Relaxed point defects in Y2STe2 (Fddd)

Each is one defect in a periodic cell, named by the atoms that it adds and removes. Nearby atoms may have rearranged, and its site needn't be the most stable one. Unless it was free, the lattice is the bulk crystal's, which may come from another functional.

One S vacancy (S11Te24Y24, charge +2), loosely relaxed in r2SCAN+rVV10:
59
Lattice="10.94 0 0 5.47 0 -12.741 5.47 13.3837 0" pbc="T T T"
Y 6.859 0.906 -11.879
Te 14.803 1.037 -11.691
Te 15.316 5.656 -11.653
Te 9.811 1.274 -11.592
Te 9.214 5.427 -11.557
Y 12.259 5.685 -11.643
Te 14.738 9.969 -11.64
Te 9.887 10.145 -11.631
Y 17.777 10.052 -11.573
Y 14.829 3.358 -9.723
S 12.305 3.817 -9.559
S 12.308 7.438 -9.558
Y 9.568 7.829 -9.617
S 17.777 8.221 -9.56
S 17.776 11.898 -9.557
Y 15.037 12.285 -9.618
S 12.305 12.924 -9.557
Y 15.048 7.831 -9.5
Y 9.57 12.29 -9.5
Y 9.781 3.368 -9.404
Te 15.403 5.419 -7.571
Te 3.859 1.272 -7.522
Te 9.297 5.653 -7.466
Y 12.357 5.683 -7.475
Te 9.878 9.97 -7.48
Y 17.776 10.05 -7.548
Te 14.723 10.142 -7.487
Te 9.811 1.04 -7.436
Y 6.814 0.901 -7.233
Te 6.543 7.832 -5.363
Te 7.146 3.221 -5.274
Te 12.017 3.467 -5.298
Te 18.072 12.196 -5.329
Y 4.105 3.371 -5.209
Te 12.636 7.74 -5.244
Y 9.579 7.815 -5.224
Y 15.048 12.206 -5.195
Te 11.971 12.283 -5.163
Y 12.304 1.132 -3.341
Y 6.846 5.578 -3.277
S 9.576 0.665 -3.191
S 4.104 1.539 -3.188
S 4.104 5.188 -3.189
S 9.573 5.998 -3.189
S 9.576 9.621 -3.191
Y 6.838 9.966 -3.231
Y 12.313 9.98 -3.16
S 15.045 10.391 -3.193
Y 12.299 5.572 -3.104
Y 6.847 1.127 -3.042
Y 4.091 3.371 -1.168
Y 9.554 7.818 -1.154
Y 15.023 12.204 -1.189
Te 7.169 12.275 -1.224
Te 11.996 3.218 -1.102
Te 7.118 3.471 -1.084
Te 6.501 7.738 -1.131
Te 12.005 12.193 -1.053
Te 12.59 7.842 -1.028

One Te vacancy (S12Te23Y24, charge +2), loosely relaxed in r2SCAN+rVV10:
59
Lattice="10.94 0 0 5.47 0 -12.741 5.47 13.3837 0" pbc="T T T"
Te 14.694 1.114 -11.724
Te 9.913 1.278 -11.702
Te 9.353 5.484 -11.669
Te 15.295 5.625 -11.666
Te 9.878 10.105 -11.66
Y 6.814 1.13 -11.573
Te 14.732 9.889 -11.64
Y 17.775 10.004 -11.605
Y 12.331 5.771 -11.384
Y 15.045 12.274 -9.683
Y 15.045 3.347 -9.596
S 12.319 3.796 -9.552
Y 9.545 7.828 -9.594
S 17.775 11.9 -9.636
Y 9.563 12.314 -9.555
S 12.308 12.69 -9.583
S 6.852 2.96 -9.549
Y 9.587 3.368 -9.471
S 17.792 8.215 -9.547
S 12.325 7.481 -9.435
Y 15.105 7.798 -9.441
Y 6.862 1.124 -7.558
Y 17.792 10.134 -7.587
Te 9.885 1.011 -7.489
Te 3.825 1.191 -7.457
Y 12.322 5.561 -7.464
Te 9.869 9.991 -7.506
Te 14.757 10.148 -7.507
Te 15.372 5.459 -7.418
Te 9.266 5.674 -7.443
Te 12.028 12.227 -5.371
Te 12.025 3.412 -5.27
Te 12.645 7.718 -5.279
Y 9.609 7.868 -5.251
Te 6.545 8.024 -5.337
Te 18.105 12.188 -5.262
Y 4.122 3.297 -5.182
Y 15.074 12.226 -5.233
Te 7.174 3.169 -5.094
Y 6.805 5.76 -3.529
Y 12.242 1.088 -3.267
S 9.5 0.679 -3.193
Y 6.744 0.822 -3.244
S 9.525 5.97 -3.238
S 9.592 9.631 -3.177
Y 12.346 9.966 -3.231
S 15.067 10.425 -3.176
S 4.091 1.512 -3.107
S 4.158 5.11 -3.125
Y 12.279 5.589 -3.15
Y 6.866 10.079 -3.07
Te 6.526 7.588 -1.153
Y 9.562 7.779 -1.178
Y 15.028 12.251 -1.151
Y 3.896 3.335 -1.125
Te 11.925 3.273 -1.112
Te 12.606 7.833 -1.083
Te 11.981 12.134 -1.095
Te 7.125 12.375 -1.072

One Y vacancy (S12Te24Y23, charge -3), loosely relaxed in r2SCAN+rVV10:
59
Lattice="10.94 0 0 5.47 0 -12.741 5.47 13.3837 0" pbc="T T T"
Te 9.263 5.468 -11.657
Te 9.885 10.144 -11.652
Te 14.745 1.032 -11.627
Y 6.842 1.111 -11.586
Te 9.879 1.195 -11.628
Y 12.29 5.562 -11.634
Te 15.346 5.694 -11.635
Te 14.742 9.919 -11.632
Y 17.796 10.053 -11.636
Y 9.573 7.803 -9.664
Y 15.046 3.357 -9.632
S 12.3 3.765 -9.55
S 12.309 7.406 -9.563
S 17.784 8.205 -9.564
Y 15.042 12.251 -9.627
S 6.833 2.921 -9.547
Y 9.557 3.356 -9.485
Y 15.046 7.806 -9.47
S 17.789 11.845 -9.548
Y 9.594 12.258 -9.48
S 12.317 12.691 -9.542
Te 9.883 1.026 -7.489
Te 3.791 1.208 -7.49
Te 15.318 5.485 -7.475
Y 12.312 5.591 -7.526
Te 9.279 5.688 -7.481
Te 9.865 9.917 -7.481
Y 17.774 10.021 -7.524
Te 14.764 10.125 -7.471
Y 6.838 1.119 -7.412
Te 7.112 3.283 -5.298
Te 12.021 3.466 -5.29
Te 12.604 7.72 -5.26
Te 6.552 7.885 -5.264
Te 18.07 12.148 -5.298
Te 12.039 12.333 -5.3
Y 4.145 3.257 -5.15
Y 9.576 7.802 -5.21
Y 15.004 12.356 -5.151
Y 12.31 1.112 -3.253
Y 6.871 5.461 -3.261
Y 12.278 10.149 -3.262
S 9.671 0.753 -3.224
S 4.01 1.475 -3.222
S 4.123 5.158 -3.187
S 9.602 5.986 -3.188
S 9.547 9.627 -3.192
S 15.026 10.456 -3.188
Y 12.342 5.564 -3.114
Y 6.808 10.048 -3.12
Y 4.198 3.214 -1.262
Y 14.955 12.396 -1.262
Y 9.573 7.808 -1.17
Te 12.063 3.273 -1.07
Te 7.158 3.47 -1.062
Te 6.544 7.719 -1.131
Te 12.6 7.889 -1.129
Te 11.997 12.146 -1.066
Te 7.088 12.335 -1.07

One Y vacancy (S12Te24Y23, charge -2, atomic moments summing to 0.6 μB), relaxed in r2SCAN+rVV10:
59
Lattice="10.94 0 0 5.47 0 -12.741 5.47 13.3837 0" pbc="T T T"
Te 9.271 5.476 -11.655
Te 9.879 10.136 -11.651
Te 14.738 1.035 -11.641
Y 6.84 1.112 -11.601
Te 9.88 1.194 -11.64
Y 12.296 5.555 -11.631
Te 15.346 5.693 -11.628
Te 14.744 9.922 -11.626
Y 17.795 10.056 -11.633
Y 9.573 7.803 -9.654
S 6.836 2.932 -9.566
Y 15.044 3.35 -9.639
S 12.304 3.76 -9.551
S 17.785 11.85 -9.553
Y 15.045 12.259 -9.636
S 12.314 12.678 -9.563
Y 9.567 3.351 -9.501
S 12.303 7.393 -9.544
Y 15.043 7.807 -9.466
S 17.783 8.218 -9.546
Y 9.584 12.264 -9.499
Te 9.88 1.029 -7.492
Y 6.84 1.116 -7.487
Te 3.798 1.204 -7.491
Te 15.34 5.469 -7.46
Y 12.314 5.575 -7.515
Te 9.259 5.665 -7.461
Te 9.885 9.941 -7.465
Y 17.775 10.037 -7.517
Te 14.746 10.145 -7.456
Te 7.158 3.227 -5.289
Te 12.008 3.458 -5.288
Te 12.608 7.72 -5.261
Te 6.548 7.89 -5.264
Te 18.086 12.152 -5.295
Te 12.001 12.38 -5.292
Y 4.112 3.256 -5.157
Y 9.576 7.803 -5.198
Y 15.041 12.356 -5.158
S 9.665 0.753 -3.239
Y 12.312 1.11 -3.244
S 4.018 1.481 -3.236
S 4.118 5.16 -3.2
Y 6.851 5.515 -3.221
S 9.589 5.987 -3.182
S 9.557 9.625 -3.186
Y 12.296 10.094 -3.222
S 15.03 10.455 -3.198
Y 12.332 5.562 -3.11
Y 6.815 10.051 -3.112
Y 4.193 3.221 -1.265
Y 14.954 12.396 -1.268
Y 9.575 7.808 -1.161
Te 12.057 3.276 -1.072
Te 7.164 3.468 -1.095
Te 6.542 7.737 -1.107
Te 12.607 7.871 -1.108
Te 11.98 12.146 -1.101
Te 7.09 12.33 -1.067

One interstitial S atom (S13Te24Y24, charge -2), loosely relaxed in r2SCAN+rVV10:
61
Lattice="10.94 0 0 5.47 0 -12.741 5.47 13.3837 0" pbc="T T T"
Te 15.145 10.439 -11.771
Te 9.913 1.231 -11.662
Te 9.29 5.518 -11.653
S 13.176 8.221 -11.736
Te 14.796 0.963 -11.647
Y 6.883 1.06 -11.585
Te 15.44 5.552 -11.627
Y 12.342 5.76 -11.567
Te 9.994 10.074 -11.616
Y 17.947 10.041 -11.533
Y 14.843 7.948 -9.708
S 6.862 2.897 -9.582
Y 15.026 3.349 -9.648
S 12.309 3.751 -9.58
S 17.751 8.207 -9.572
Y 15.206 12.34 -9.573
Y 9.589 3.367 -9.519
Y 9.54 7.734 -9.533
S 17.915 11.886 -9.488
Y 9.677 12.213 -9.474
S 12.4 12.651 -9.549
S 12.177 7.316 -9.15
Y 6.857 1.098 -7.558
Te 3.831 1.174 -7.482
Te 15.315 5.472 -7.494
Y 17.785 9.999 -7.542
Te 14.751 10.156 -7.49
Te 9.888 1.099 -7.431
Y 12.307 5.416 -7.427
Te 9.242 5.572 -7.411
Te 9.877 9.919 -7.42
Te 6.575 7.843 -5.415
Te 7.119 3.191 -5.309
Te 18.067 12.186 -5.319
Te 12.02 12.37 -5.27
Y 4.088 3.319 -5.24
Te 11.99 3.377 -5.163
Te 12.613 7.668 -5.222
Y 9.585 7.765 -5.189
Y 15.04 12.271 -5.236
Y 6.856 5.504 -3.359
Y 12.271 10.02 -3.252
S 9.622 0.687 -3.184
Y 12.36 1.048 -3.233
S 4.143 1.505 -3.181
S 4.059 5.109 -3.223
S 9.524 9.626 -3.196
Y 6.797 9.977 -3.231
S 15.01 10.435 -3.241
Y 6.893 1.126 -3.094
S 9.541 5.994 -3.125
Y 12.267 5.576 -3.036
Te 6.155 7.618 -1.548
Y 4.137 3.358 -1.167
Y 15.074 12.211 -1.168
Te 12.051 3.19 -1.08
Te 7.154 3.462 -1.105
Te 12.489 7.916 -1.066
Te 12.1 12.2 -1.142
Te 7.143 12.288 -1.133
Y 9.348 7.886 -1.034

One interstitial S atom (S13Te24Y24, charge -1, atomic moments summing to 0.7 μB), loosely relaxed in r2SCAN+rVV10:
61
Lattice="10.94 0 0 5.47 0 -12.741 5.47 13.3837 0" pbc="T T T"
S 13.125 8.375 -11.98
Te 9.91 1.216 -11.651
Te 15.096 10.364 -11.721
Te 14.791 0.971 -11.632
Y 6.878 1.075 -11.576
Te 9.297 5.506 -11.643
Te 15.418 5.589 -11.639
Y 12.346 5.768 -11.579
Te 9.973 10.081 -11.603
Y 17.942 10.027 -11.535
Y 14.85 7.939 -9.717
S 6.857 2.905 -9.569
Y 15.027 3.351 -9.64
S 12.311 3.773 -9.593
S 17.732 8.196 -9.564
Y 9.593 3.362 -9.51
Y 9.523 7.738 -9.542
S 17.901 11.864 -9.481
Y 9.665 12.218 -9.461
Y 15.198 12.357 -9.544
S 12.396 12.653 -9.544
S 12.202 7.342 -9.258
Y 6.853 1.094 -7.551
Te 3.824 1.181 -7.479
Y 12.32 5.459 -7.453
Te 15.33 5.494 -7.503
Y 17.77 9.984 -7.527
Te 14.741 10.138 -7.495
Te 9.892 1.097 -7.413
Te 9.248 5.588 -7.416
Te 9.867 9.908 -7.424
Te 7.13 3.176 -5.301
Te 6.551 7.846 -5.337
Te 18.069 12.178 -5.309
Te 12.013 12.356 -5.258
Y 4.099 3.323 -5.244
Te 12.005 3.392 -5.19
Te 12.613 7.676 -5.239
Y 9.575 7.769 -5.192
Y 15.037 12.262 -5.225
Y 6.891 5.452 -3.354
S 9.6 0.679 -3.173
Y 12.342 1.064 -3.234
S 4.126 1.506 -3.181
S 4.088 5.116 -3.221
S 9.535 9.623 -3.186
Y 6.816 10.019 -3.193
Y 12.289 10.012 -3.248
S 15.025 10.435 -3.216
Y 6.866 1.108 -3.083
Y 12.302 5.573 -3.058
S 9.565 5.971 -3.147
Te 6.146 7.561 -1.481
Y 4.135 3.352 -1.164
Te 12.046 3.205 -1.082
Te 7.158 3.443 -1.079
Y 9.429 7.843 -1.104
Te 12.532 7.902 -1.072
Te 12.077 12.174 -1.112
Y 15.074 12.225 -1.149
Te 7.154 12.294 -1.111

One interstitial Te atom (S12Te25Y24, charge -2), relaxed in r2SCAN+rVV10:
61
Lattice="10.94 0 0 5.47 0 -12.741 5.47 13.3837 0" pbc="T T T"
Te 15.18 10.461 -11.861
Te 14.789 0.997 -11.662
Te 9.91 1.209 -11.67
Te 9.297 5.507 -11.663
Te 9.857 10.229 -11.684
Y 6.88 1.048 -11.585
Te 15.378 5.654 -11.65
Te 12.763 8.726 -11.567
Y 12.33 5.747 -11.528
Y 17.922 9.982 -11.495
Y 15.042 3.35 -9.666
S 6.853 2.9 -9.593
S 12.31 3.696 -9.603
Y 9.694 7.79 -9.626
Y 14.911 7.936 -9.592
Y 15.187 12.335 -9.584
S 12.378 12.616 -9.568
Y 9.583 3.364 -9.524
S 17.818 8.155 -9.543
S 17.881 11.876 -9.473
Y 9.622 12.255 -9.478
S 12.296 7.203 -9.042
Y 6.851 1.071 -7.583
Te 3.814 1.192 -7.49
Te 15.353 5.433 -7.481
Te 9.265 5.605 -7.46
Te 9.926 9.93 -7.455
Y 17.823 9.974 -7.55
Te 14.772 10.16 -7.483
Te 9.887 1.085 -7.439
Y 12.328 5.288 -7.391
Te 7.137 3.166 -5.356
Te 6.592 7.829 -5.406
Te 18.08 12.16 -5.311
Te 12.028 12.359 -5.289
Y 4.107 3.3 -5.217
Te 12.625 7.642 -5.22
Y 9.603 7.761 -5.21
Y 15.053 12.276 -5.228
Te 11.985 3.329 -5.125
Y 6.93 5.44 -3.382
Y 12.27 10.013 -3.259
S 9.626 0.719 -3.216
Y 12.37 1.025 -3.2
S 4.15 1.477 -3.178
S 4.076 5.097 -3.231
S 9.514 9.626 -3.197
Y 6.78 9.965 -3.211
S 15.005 10.427 -3.242
Y 6.892 1.118 -3.112
S 9.573 5.995 -3.132
Y 12.295 5.57 -3.03
Te 6.16 7.511 -1.559
Y 4.152 3.348 -1.177
Te 12.068 12.206 -1.163
Y 15.037 12.257 -1.199
Te 12.056 3.196 -1.057
Te 7.169 3.431 -1.093
Y 9.326 7.912 -1.052
Te 12.471 7.909 -1.071
Te 7.134 12.263 -1.107

One interstitial Y atom (S12Te24Y25, charge +3), loosely relaxed in r2SCAN+rVV10:
61
Lattice="10.94 0 0 5.47 0 -12.741 5.47 13.3837 0" pbc="T T T"
Te 9.27 5.497 -11.58
Te 15.34 5.681 -11.618
Te 14.768 9.924 -11.619
Te 9.898 10.119 -11.584
Te 14.753 1.034 -11.545
Y 6.851 1.116 -11.47
Te 9.89 1.194 -11.546
Y 12.294 5.554 -11.48
Y 17.813 10.05 -11.483
Y 15.068 3.359 -9.556
Y 15.042 12.248 -9.565
S 6.852 2.967 -9.487
S 12.32 3.744 -9.485
S 12.318 7.399 -9.49
Y 9.581 7.804 -9.544
S 17.787 8.21 -9.489
S 17.789 11.862 -9.49
S 12.319 12.643 -9.489
Y 9.575 3.357 -9.412
Y 15.052 7.806 -9.432
Y 9.598 12.253 -9.411
Y 6.848 1.114 -7.507
Y 12.342 5.562 -7.494
Y 17.767 10.052 -7.495
Te 9.885 1.026 -7.43
Te 3.807 1.192 -7.426
Te 15.365 5.501 -7.391
Te 9.294 5.683 -7.359
Te 9.868 9.926 -7.363
Te 14.74 10.117 -7.391
Te 12.018 3.399 -5.253
Te 18.092 12.211 -5.251
Te 7.167 3.215 -5.239
Y 4.116 3.273 -5.232
Y 9.583 7.806 -5.179
Y 15.055 12.334 -5.221
Te 12.012 12.39 -5.243
Te 12.662 7.718 -5.128
Te 6.507 7.899 -5.117
Y 12.318 1.114 -3.196
Y 6.985 5.374 -3.202
Y 12.179 10.229 -3.196
S 9.584 0.68 -3.118
S 4.113 1.555 -3.12
S 4.114 5.124 -3.119
S 9.583 6.005 -3.118
Y 15.053 7.801 -3.119
S 9.583 9.607 -3.117
S 15.055 10.477 -3.113
Y 6.849 1.112 -3.043
Y 12.185 5.385 -3.038
Y 6.987 10.236 -3.028
Te 6.509 7.706 -1.112
Y 9.588 7.803 -1.057
Te 12.664 7.894 -1.105
Te 12.006 3.221 -0.999
Y 4.108 3.273 -1.007
Te 7.145 3.394 -0.985
Te 12.018 12.215 -0.983
Y 15.056 12.34 -1.009
Te 7.161 12.397 -0.993

S in place of one Y atom (S13Te24Y23, charge +1), relaxed in r2SCAN+rVV10:
60
Lattice="10.94 0 0 5.47 0 -12.741 5.47 13.3837 0" pbc="T T T"
Te 14.754 1.042 -11.669
Te 9.915 1.199 -11.663
Y 6.861 1.099 -11.637
Te 9.288 5.503 -11.612
Y 12.329 5.591 -11.58
Te 15.374 5.67 -11.633
Te 14.735 9.942 -11.625
Y 17.785 10.049 -11.602
Te 9.875 10.126 -11.631
Y 15.036 3.336 -9.67
S 6.849 2.949 -9.599
Y 9.564 7.818 -9.582
Y 15.06 12.273 -9.647
S 12.308 12.655 -9.588
Y 9.602 3.328 -9.499
S 12.318 3.76 -9.548
S 12.3 7.398 -9.511
Y 15.044 7.826 -9.482
S 17.778 8.219 -9.521
S 17.776 11.859 -9.547
Y 9.553 12.274 -9.522
Y 6.837 1.115 -7.665
Te 9.845 1.022 -7.469
Te 3.823 1.223 -7.469
Te 15.376 5.477 -7.474
Y 12.306 5.574 -7.514
Y 17.778 10.047 -7.506
Te 9.237 5.594 -7.395
Te 9.916 10.005 -7.414
Te 14.703 10.169 -7.447
Y 4.11 3.424 -5.292
Te 12.052 3.417 -5.272
Te 12.624 7.706 -5.263
Te 6.553 7.888 -5.267
Te 18.076 12.177 -5.289
Y 9.587 7.806 -5.181
Y 15.034 12.278 -5.196
Te 11.837 12.495 -5.152
Te 7.207 3.036 -5.095
S 6.369 1.129 -3.525
Y 12.168 1.054 -3.299
S 9.597 0.699 -3.243
S 4.314 1.517 -3.224
S 4.137 5.149 -3.2
Y 6.845 5.645 -3.163
S 9.59 5.982 -3.172
S 9.579 9.624 -3.172
Y 12.325 9.96 -3.154
S 15.032 10.439 -3.203
Y 12.329 5.563 -3.106
Y 6.838 10.04 -3.108
Y 14.967 12.313 -1.208
Te 12.155 3.208 -1.145
Y 4.262 3.394 -1.094
Te 7.224 3.496 -1.115
Te 6.54 7.768 -1.06
Y 9.581 7.808 -1.136
Te 12.618 7.831 -1.055
Te 11.97 12.131 -1.128
Te 7.12 12.355 -1.12

S in place of one Y atom (S13Te24Y23, charge -1), relaxed in r2SCAN+rVV10:
60
Lattice="10.94 0 0 5.47 0 -12.741 5.47 13.3837 0" pbc="T T T"
Te 9.891 1.167 -11.667
Te 14.731 1.036 -11.603
Y 6.842 1.105 -11.611
Te 9.26 5.478 -11.601
Y 12.283 5.569 -11.57
Te 15.331 5.724 -11.56
Te 14.727 9.91 -11.584
Te 9.865 10.12 -11.579
Y 17.773 10.064 -11.584
S 6.85 2.924 -9.573
Y 15.058 3.361 -9.622
Y 9.486 7.8 -9.637
Y 15.044 12.248 -9.632
S 12.322 12.669 -9.576
Y 9.58 3.28 -9.536
S 12.299 3.752 -9.52
S 17.738 8.224 -9.485
S 17.792 11.854 -9.521
Y 9.584 12.284 -9.457
S 12.206 7.359 -9.442
Y 14.981 7.846 -9.386
Te 9.961 1.013 -7.536
Y 6.904 1.088 -7.51
Te 3.847 1.239 -7.459
Y 17.721 10.073 -7.463
Y 12.292 5.516 -7.446
Te 15.307 5.486 -7.427
Te 9.855 9.897 -7.416
Te 14.715 10.19 -7.399
Te 9.102 5.552 -7.332
Te 7.5 3.53 -5.593
Te 11.618 12.121 -5.523
Te 17.973 12.194 -5.287
Y 4.198 3.285 -5.162
Te 12.089 3.419 -5.244
Te 12.578 7.707 -5.237
Te 6.521 7.902 -5.225
Y 9.551 7.83 -5.095
Y 14.851 12.551 -5.081
S 7.204 0.869 -4.764
Y 12.415 1.066 -3.193
S 4.107 1.516 -3.232
S 4.156 5.166 -3.199
S 14.973 10.523 -3.214
Y 12.343 5.547 -3.073
Y 6.852 5.618 -3.117
S 9.594 5.985 -3.126
S 9.534 9.638 -3.12
Y 12.299 10.023 -3.129
Y 6.773 10.088 -3.102
S 9.807 0.813 -3.04
Y 4.226 3.233 -1.25
Y 14.975 12.377 -1.199
Te 7.189 3.501 -1.084
Y 9.559 7.811 -1.093
Te 11.987 12.129 -1.085
Te 12.102 3.29 -1.041
Te 6.52 7.786 -1.048
Te 12.6 7.847 -1.047
Te 7.125 12.283 -1.019

S in place of one Y atom (S13Te24Y23, charge -3), loosely relaxed in r2SCAN+rVV10:
60
Lattice="10.94 0 0 5.47 0 -12.741 5.47 13.3837 0" pbc="T T T"
Te 13.777 0.934 -11.693
Te 9.969 1.201 -11.663
Te 15.39 5.678 -11.664
Te 14.777 9.906 -11.651
Te 9.903 10.163 -11.667
Te 9.327 5.509 -11.643
Y 12.359 5.568 -11.576
Y 17.803 10.063 -11.579
S 5.248 1.01 -11.221
Y 15.266 3.158 -9.807
Y 14.952 12.306 -9.681
S 12.394 3.775 -9.576
S 12.368 7.413 -9.572
Y 9.633 7.828 -9.617
S 17.836 8.212 -9.576
Y 9.685 12.456 -9.637
Y 9.598 3.285 -9.531
Y 15.11 7.8 -9.466
S 17.755 11.819 -9.548
S 6.985 3.133 -9.257
S 12.376 12.434 -9.193
Y 6.899 1.115 -7.577
Y 12.374 5.544 -7.57
Y 17.831 10.076 -7.556
Te 9.936 1.002 -7.467
Te 3.838 1.22 -7.477
Te 15.386 5.433 -7.539
Te 9.355 5.689 -7.476
Te 9.896 9.984 -7.498
Te 14.822 10.111 -7.451
Te 12.067 3.432 -5.317
Te 12.649 7.699 -5.311
Y 9.616 7.835 -5.271
Te 6.582 7.927 -5.303
Te 18.099 12.203 -5.305
Te 7.181 3.247 -5.233
Y 4.154 3.352 -5.233
Y 15.073 12.281 -5.204
Te 12.056 12.381 -5.232
Y 6.832 5.634 -3.317
Y 12.387 10.003 -3.301
S 9.588 0.747 -3.171
Y 12.339 1.122 -3.195
S 4.136 1.531 -3.193
S 4.125 5.167 -3.201
S 9.588 6.011 -3.235
S 9.625 9.625 -3.225
Y 6.855 1.126 -3.074
Y 12.336 5.541 -3.136
Y 6.876 10.105 -3.11
S 15.08 10.51 -3.135
Te 7.12 3.56 -1.176
Y 9.615 7.811 -1.198
Te 11.98 12.069 -1.185
Y 4.059 3.304 -1.103
Te 12.018 3.301 -1.147
Te 6.587 7.734 -1.115
Te 12.645 7.886 -1.113
Te 7.179 12.353 -1.132
Y 15.108 12.4 -1.06

S in place of one Y atom (S13Te24Y23, charge -2, atomic moments summing to 0.6 μB), loosely relaxed in r2SCAN+rVV10:
60
Lattice="10.94 0 0 5.47 0 -12.741 5.47 13.3837 0" pbc="T T T"
Te 14.743 1.048 -11.591
Y 6.849 1.12 -11.584
Te 9.889 1.19 -11.622
Te 9.278 5.458 -11.637
Y 12.303 5.559 -11.593
Te 15.348 5.703 -11.582
Te 14.744 9.93 -11.594
Te 9.878 10.148 -11.6
Y 17.788 10.071 -11.59
Y 9.538 7.776 -9.665
Y 15.06 3.361 -9.6
Y 15.042 12.259 -9.61
S 6.85 2.933 -9.535
Y 9.573 3.336 -9.488
S 12.313 3.761 -9.522
S 12.279 7.394 -9.513
S 17.766 8.223 -9.518
S 17.79 11.858 -9.522
Y 9.589 12.282 -9.455
S 12.318 12.687 -9.549
Y 15.022 7.835 -9.425
Te 9.934 1.036 -7.505
Y 12.31 5.572 -7.486
Te 9.833 9.874 -7.47
Y 17.736 10.057 -7.479
Y 6.878 1.097 -7.44
Te 3.828 1.217 -7.436
Te 15.323 5.497 -7.434
Te 9.252 5.668 -7.442
Te 14.748 10.158 -7.427
Te 11.724 11.936 -5.556
Te 7.231 3.582 -5.457
Te 12.042 3.455 -5.259
Te 17.972 12.191 -5.288
Te 12.594 7.715 -5.221
Te 6.532 7.907 -5.227
Y 4.15 3.28 -5.129
Y 9.56 7.804 -5.141
Y 14.838 12.534 -5.067
S 7.119 0.728 -4.781
Y 12.386 1.084 -3.205
S 4.077 1.506 -3.208
S 4.119 5.172 -3.161
S 14.991 10.517 -3.185
Y 12.326 5.545 -3.071
Y 6.831 5.598 -3.13
S 9.584 5.995 -3.131
S 9.539 9.622 -3.139
Y 12.309 10.019 -3.115
Y 6.79 10.09 -3.102
S 9.783 0.813 -3.038
Y 4.207 3.226 -1.23
Y 14.985 12.382 -1.184
Te 7.175 3.487 -1.085
Y 9.561 7.815 -1.106
Te 11.996 12.144 -1.085
Te 12.083 3.283 -1.034
Te 6.528 7.79 -1.048
Te 12.599 7.837 -1.033
Te 7.132 12.308 -1.025

Te in place of one Y atom (S12Te25Y23, charge -1), loosely relaxed in r2SCAN+rVV10:
60
Lattice="10.94 0 0 5.47 0 -12.741 5.47 13.3837 0" pbc="T T T"
Te 9.494 1.228 -11.669
Te 15.382 5.648 -11.691
Te 14.764 9.937 -11.658
Te 14.365 0.997 -11.6
Te 6.278 1.306 -11.625
Te 9.289 5.463 -11.632
Y 12.337 5.515 -11.563
Y 17.801 10.053 -11.603
Te 9.912 10.185 -11.605
Y 15.356 3.301 -9.69
Y 14.947 12.293 -9.685
S 12.337 7.39 -9.586
Y 9.604 7.799 -9.645
S 17.798 8.192 -9.605
S 17.711 11.851 -9.569
S 12.181 12.866 -9.592
S 12.38 3.732 -9.548
Y 15.066 7.773 -9.517
Y 9.594 3.328 -9.44
Y 9.511 12.281 -9.403
S 7.004 3.325 -8.944
Y 12.362 5.55 -7.568
Y 17.739 9.987 -7.563
Te 9.913 0.966 -7.468
Y 6.883 1.198 -7.45
Te 3.837 1.264 -7.465
Te 15.345 5.512 -7.482
Te 9.37 5.712 -7.453
Te 9.857 9.941 -7.478
Te 14.692 10.127 -7.532
Te 18.064 12.109 -5.398
Te 12.044 3.449 -5.265
Te 12.637 7.732 -5.267
Te 6.567 7.825 -5.336
Te 12.009 12.358 -5.262
Te 7.186 3.279 -5.168
Y 4.139 3.389 -5.208
Y 9.61 7.8 -5.224
Y 15.035 12.233 -5.223
Y 12.391 0.992 -3.347
S 9.625 0.688 -3.204
S 4.146 1.537 -3.209
S 4.089 5.18 -3.157
Y 6.83 5.592 -3.223
S 9.574 5.984 -3.187
S 9.6 9.609 -3.214
Y 6.813 9.978 -3.198
Y 12.322 10.045 -3.236
S 15.044 10.456 -3.163
Y 6.88 1.103 -3.089
Y 12.308 5.609 -3.133
Te 7.287 12.194 -1.333
Te 11.915 3.172 -1.232
Y 9.579 7.822 -1.174
Y 4.041 3.321 -1.14
Te 7.078 3.425 -1.082
Te 6.551 7.714 -1.079
Te 12.624 7.894 -1.087
Te 12.076 12.185 -1.082
Y 15.224 12.326 -1.114

Te in place of one Y atom (S12Te25Y23, charge -3), loosely relaxed in r2SCAN+rVV10:
60
Lattice="10.94 0 0 5.47 0 -12.741 5.47 13.3837 0" pbc="T T T"
Te 9.536 1.189 -11.673
Te 15.385 5.667 -11.672
Te 14.775 9.914 -11.653
Te 9.913 10.146 -11.668
Te 9.318 5.504 -11.637
Y 12.35 5.557 -11.572
Y 17.807 10.078 -11.586
Te 5.58 0.914 -11.544
Te 13.788 0.985 -11.515
Y 15.253 3.228 -9.739
S 12.349 3.773 -9.569
S 12.358 7.418 -9.587
Y 9.623 7.829 -9.625
S 17.828 8.21 -9.591
Y 14.941 12.285 -9.635
Y 9.7 12.379 -9.576
Y 9.546 3.29 -9.507
Y 15.102 7.8 -9.483
S 17.743 11.822 -9.548
S 6.948 3.191 -9.132
S 12.382 12.367 -9.044
Y 12.364 5.564 -7.574
Y 17.826 10.061 -7.563
Te 9.948 1.005 -7.458
Y 6.91 1.112 -7.514
Te 3.859 1.222 -7.479
Te 15.371 5.468 -7.521
Te 9.354 5.702 -7.478
Te 9.888 9.969 -7.491
Te 14.836 10.075 -7.435
Te 12.086 3.446 -5.355
Y 9.614 7.841 -5.257
Te 12.647 7.752 -5.329
Te 6.588 7.872 -5.329
Te 18.089 12.183 -5.339
Te 7.199 3.251 -5.212
Y 4.169 3.369 -5.241
Y 15.069 12.271 -5.191
Te 12.049 12.375 -5.198
Y 12.357 1.124 -3.26
Y 6.856 5.614 -3.292
Y 12.373 10.03 -3.263
S 9.608 0.746 -3.162
S 4.145 1.547 -3.212
S 4.149 5.188 -3.221
Y 12.366 5.603 -3.201
S 9.602 6.01 -3.232
S 9.627 9.623 -3.219
Y 6.823 10.042 -3.169
Y 6.865 1.121 -3.061
S 15.075 10.507 -3.132
Te 12.008 3.383 -1.284
Te 7.303 12.259 -1.317
Y 9.612 7.816 -1.201
Y 4.019 3.328 -1.132
Te 7.077 3.51 -1.126
Te 6.586 7.72 -1.108
Te 12.641 7.893 -1.113
Te 12.021 12.119 -1.137
Y 15.19 12.453 -0.997
